Relaxed structures from a DFT study of interstitial Cl in amorphous In-Ga oxide (In:Ga = 1:2)

They can include metastable forms and reference structures, such as a clean host or a free molecule. Learned potentials proposed many of the starting structures, and made any amorphous part.

A periodic cell (ClGa48In24O108, charge -1), relaxed in r2SCAN:
181
Lattice="13.1812 0 0 0 13.1812 0 0 0 13.1812" pbc="T T T"
O 5.888 10.748 0.017
Ga 8.207 0.562 0.225
O 8.025 8.635 0.196
In 1.257 8.668 0.198
In 3.718 10.809 0.158
O 1.655 1.915 0.478
O 7.904 5.28 0.63
O 3.025 4.537 0.671
O 5.251 7.267 0.927
Ga 9.663 8.767 0.949
O 8.534 12.067 0.905
Ga 4.831 0.526 1.026
In 11.81 6.564 0.999
O 3.241 12.683 1.048
O 8.7 2.141 1.052
In 6.979 3.421 1.07
O 1.683 10.501 1.356
Ga 10.508 11.794 1.393
In 7.256 7.074 1.535
Ga 6.896 11.337 1.475
Ga 0.787 12.096 1.589
O 4.619 2.247 1.711
In 10.725 2.125 1.85
O 9.432 7.262 1.998
O 12.323 11.303 1.968
O 2.193 8.02 2.093
O 4.197 10.034 2.246
O 10.084 10.089 2.175
Ga 1.278 2.002 2.266
O 12.748 2.781 2.27
Ga 2.411 4.822 2.344
O 12.523 8.059 2.264
O 5.718 12.563 2.304
O 10.451 0.106 2.473
O 11.058 5.116 2.461
O 0.671 5.548 2.454
O 7.268 10.007 2.61
In 4.319 7.755 2.764
O 1.074 0.26 2.861
Ga 12.127 9.768 2.989
O 6.59 3.525 3.095
Ga 2.386 9.892 3.096
O 2.352 3.165 3.223
Ga 12.595 4.375 3.179
Ga 0.862 7.457 3.247
O 3.535 5.821 3.358
O 6.281 7.365 3.384
Ga 4.667 11.428 3.386
Ga 9.926 6.206 3.473
Ga 8.738 10.149 3.642
In 4.661 2.738 3.706
O 10.226 2.317 3.888
O 0.68 9.534 3.88
O 2.896 11.602 3.99
Ga 9.603 0.343 4.149
O 8.305 5.677 4.118
O 7.907 1.103 4.165
In 8.138 3.341 4.433
O 3.416 8.85 4.378
O 8.803 8.552 4.584
O 11.261 9.95 4.592
O 8.858 11.716 4.579
Ga 1.718 12.907 4.55
O 10.977 6.954 4.745
Ga 7.483 7.239 4.724
O 5.852 11.479 4.785
Ga 6.668 0.022 4.913
O 5.038 0.97 4.872
O 1.166 6.771 4.9
O 12.358 4.322 4.976
O 4.436 3.988 5.333
In 2.9 5.471 5.325
O 0.305 12.168 5.431
Ga 11.188 2.924 5.513
O 2.38 1.106 5.57
O 12.639 1.695 5.581
Ga 10.49 8.56 5.64
O 9.623 3.956 5.747
O 10.331 0.235 5.907
In 12.578 6.228 5.892
In 13.077 10.126 5.871
Ga 3.176 8.712 6.159
Ga 12.148 13.13 6.293
O 7.218 3.181 6.409
Ga 3.965 0.837 6.493
O 1.599 4.399 6.507
O 3.756 6.958 6.527
O 6.914 7.572 6.478
O 12.18 8.35 6.543
O 7.21 12.797 6.71
In 1.024 2.4 6.759
Ga 5.478 3.653 6.803
O 1.696 9.55 6.828
In 5.657 11.127 6.812
In 9.299 11.697 6.756
O 9.47 9.573 6.914
O 11.658 11.32 7.138
O 4.569 9.408 7.205
Ga 8.911 3.428 7.375
Ga 5.414 6.834 7.369
O 4.951 2.03 7.476
O 10.871 2.852 7.527
O 4.278 12.495 7.476
Ga 8.031 8.713 7.63
O 5.427 5.084 7.919
O 13.144 6.213 7.851
O 10.438 7.032 7.875
O 12.242 0.616 8.038
O 7.233 10.393 8.057
In 6.755 1.158 8.203
O 2.025 1.418 8.309
O 8.748 1.75 8.26
Ga 1.297 4.931 8.308
Ga 12.084 7.756 8.395
Ga 10.451 1.04 8.538
O 0.252 3.43 8.657
O 8.559 4.669 8.711
Ga 1.474 9.92 8.667
O 2.907 4.092 8.902
O 12.861 9.515 8.902
O 1.752 11.727 8.893
O 9.895 12.385 8.899
Ga 11.68 3.515 9.03
Ga 11.632 11.007 8.979
O 5.347 7.495 9.095
O 8.119 7.647 9.054
Ga 4.404 9.075 9.09
In 0.613 0.223 9.342
Ga 9.584 6.222 9.26
O 2.709 9.026 9.578
In 3.651 12.272 9.614
Ga 6.794 11.236 9.687
Ga 2.751 2.384 9.825
O 6.48 2.659 9.77
O 5.053 10.658 9.798
O 6.601 13.027 9.827
O 10.995 4.951 9.854
O 4.087 1.089 9.96
In 4.483 4.945 9.983
Cl 1.46 6.555 10.04
O 11.092 2.018 10.109
Ga 7.608 4.011 10.167
Ga 6.957 7.073 10.337
O 11.736 7.53 10.295
O 10.623 10.155 10.348
O 12.395 12.168 10.342
O 6.405 5.341 10.61
O 1.395 1.31 11.008
O 8.763 6.398 11.019
In 9.633 11.894 11.037
O 7.883 10.684 11.053
In 12.289 5.782 11.242
In 5.722 1.397 11.261
O 3.297 3.561 11.339
Ga 11.601 8.972 11.383
O 6.052 8.251 11.49
Ga 10.027 2.194 11.611
O 8.805 3.587 11.578
O 3.852 6.226 11.566
O 3.017 11.96 11.643
O 9.043 0.621 11.733
O 0.338 4.19 11.736
In 2.077 5.268 12.148
O 13.146 9.803 12.083
Ga 12.68 11.593 12.078
Ga 6.987 9.629 12.267
In 0.079 2.276 12.367
Ga 9.12 5.282 12.419
Ga 4.543 7.617 12.461
Ga 2.392 0.304 12.559
O 4.009 1.284 12.589
O 5.797 3.291 12.603
O 3.229 8.891 12.67
O 10.908 5.344 12.79
O 10.926 11.723 12.754
O 0.426 6.761 12.897
O 11.294 2.105 12.974
O 10.992 8.302 13.004
O 0.537 12.768 13.048
O 6.419 0.528 13.09
Ga 3.997 3.096 13.108

A periodic cell (ClGa48In24O108, charge -1), relaxed in HSE06:
181
Lattice="13.1812 0 0 0 13.1812 0 0 0 13.1812" pbc="T T T"
O 5.893 10.736 0.012
Ga 8.197 0.558 0.213
O 8.024 8.639 0.204
In 1.285 8.685 0.184
In 3.73 10.826 0.158
O 1.622 1.893 0.493
O 7.91 5.296 0.615
O 3.02 4.534 0.671
O 5.242 7.275 0.926
O 8.524 12.072 0.9
Ga 4.83 0.54 1.031
O 8.711 2.131 1.036
In 11.851 6.577 0.985
Ga 9.658 8.758 0.965
O 3.255 12.687 1.042
In 7.022 3.436 1.063
O 1.687 10.506 1.361
Ga 10.502 11.784 1.389
In 7.244 7.079 1.523
Ga 6.891 11.34 1.467
Ga 0.777 12.09 1.594
O 4.611 2.248 1.728
In 10.733 2.095 1.845
O 9.381 7.282 2.026
O 12.316 11.294 1.97
O 2.192 8.03 2.085
O 4.198 10.037 2.247
O 10.07 10.093 2.173
Ga 1.262 1.995 2.279
O 12.733 2.783 2.281
Ga 2.411 4.807 2.346
O 12.509 8.046 2.298
O 5.714 12.561 2.295
O 0.679 5.541 2.445
O 10.446 0.096 2.466
O 11.078 5.173 2.454
O 7.258 10.031 2.62
In 4.317 7.753 2.765
O 1.074 0.249 2.872
Ga 12.139 9.765 2.997
O 6.623 3.509 3.077
Ga 2.389 9.895 3.093
O 2.342 3.158 3.217
Ga 12.589 4.388 3.171
Ga 0.872 7.449 3.235
O 3.518 5.827 3.358
O 6.279 7.354 3.37
Ga 4.674 11.428 3.383
Ga 9.926 6.228 3.473
Ga 8.73 10.153 3.641
In 4.7 2.736 3.704
O 10.245 2.311 3.875
O 0.683 9.545 3.88
O 2.904 11.603 3.988
Ga 9.614 0.344 4.148
O 8.317 5.68 4.131
O 7.923 1.103 4.192
In 8.148 3.348 4.432
O 3.41 8.844 4.368
O 8.789 8.564 4.591
O 11.265 9.945 4.592
O 8.87 11.716 4.58
Ga 1.724 12.898 4.562
Ga 7.481 7.239 4.712
O 10.947 6.954 4.779
O 5.843 11.492 4.792
Ga 6.689 0.016 4.933
O 5.067 0.979 4.873
O 1.157 6.76 4.886
O 12.352 4.341 4.967
O 4.439 3.977 5.319
In 2.904 5.468 5.322
O 0.311 12.169 5.45
Ga 11.204 2.926 5.508
O 2.397 1.081 5.598
O 12.659 1.709 5.613
Ga 10.479 8.572 5.648
O 9.633 3.93 5.74
O 10.356 0.223 5.889
In 12.573 6.251 5.881
In 13.068 10.129 5.868
Ga 3.163 8.717 6.148
Ga 12.162 13.141 6.306
O 7.223 3.236 6.379
Ga 4.002 0.83 6.482
O 1.628 4.388 6.508
O 3.751 6.964 6.503
O 6.894 7.571 6.461
O 12.168 8.363 6.546
In 9.339 11.696 6.737
O 7.224 12.766 6.721
In 1.051 2.402 6.768
Ga 5.484 3.652 6.792
O 1.688 9.567 6.814
In 5.654 11.119 6.807
O 9.437 9.579 6.911
O 11.643 11.319 7.142
O 4.547 9.419 7.193
Ga 8.904 3.408 7.359
Ga 5.402 6.832 7.356
O 4.997 2.018 7.467
O 10.862 2.836 7.526
O 4.306 12.502 7.485
Ga 8.004 8.707 7.624
O 13.163 6.238 7.827
O 5.387 5.083 7.902
O 10.447 7.046 7.903
O 12.24 0.596 8.056
O 7.175 10.351 8.075
In 6.763 1.117 8.229
O 8.742 1.713 8.195
O 2.005 1.435 8.338
Ga 1.284 4.932 8.296
Ga 12.091 7.762 8.401
Ga 10.446 1.033 8.54
O 0.23 3.448 8.635
O 8.569 4.633 8.715
Ga 1.472 9.933 8.654
O 2.886 4.099 8.924
O 12.862 9.53 8.888
O 1.774 11.733 8.91
O 9.898 12.38 8.912
Ga 11.662 3.511 9.019
O 8.091 7.604 9.018
Ga 11.632 11.015 8.988
O 5.325 7.492 9.082
Ga 4.383 9.073 9.07
Ga 9.572 6.201 9.243
In 0.621 0.22 9.351
O 2.687 8.991 9.537
In 3.664 12.284 9.624
Ga 6.764 11.206 9.694
Ga 2.744 2.394 9.846
O 6.546 2.598 9.802
O 11.008 4.959 9.843
O 5.021 10.642 9.808
O 6.562 12.993 9.832
O 4.08 1.1 9.972
In 4.445 4.989 9.97
Cl 1.446 6.529 10.044
O 11.06 2.027 10.1
Ga 7.608 4.002 10.176
Ga 6.944 7.053 10.32
O 11.779 7.542 10.309
O 12.417 12.16 10.343
O 10.639 10.162 10.369
O 6.38 5.322 10.572
O 1.38 1.322 11.018
O 8.744 6.38 10.997
O 7.877 10.675 11.047
In 9.624 11.882 11.038
In 12.292 5.781 11.23
In 5.705 1.397 11.271
O 3.311 3.581 11.345
Ga 11.607 8.97 11.401
O 6.065 8.232 11.489
Ga 10.024 2.188 11.619
O 8.819 3.595 11.584
O 3.835 6.247 11.566
O 9.051 0.61 11.735
O 3.039 11.984 11.651
O 0.336 4.207 11.771
O 13.141 9.806 12.106
Ga 12.674 11.592 12.081
In 2.079 5.271 12.155
Ga 6.991 9.617 12.264
In 0.084 2.295 12.376
Ga 9.133 5.294 12.409
Ga 4.545 7.628 12.46
Ga 2.39 0.311 12.573
O 3.999 1.31 12.603
O 5.816 3.286 12.63
O 3.245 8.916 12.666
O 10.915 5.386 12.78
O 10.921 11.73 12.752
O 0.449 6.785 12.902
O 11.303 2.111 12.97
O 10.989 8.305 13.022
O 6.41 0.529 13.083
Ga 4.019 3.117 13.114
O 0.544 12.745 13.053
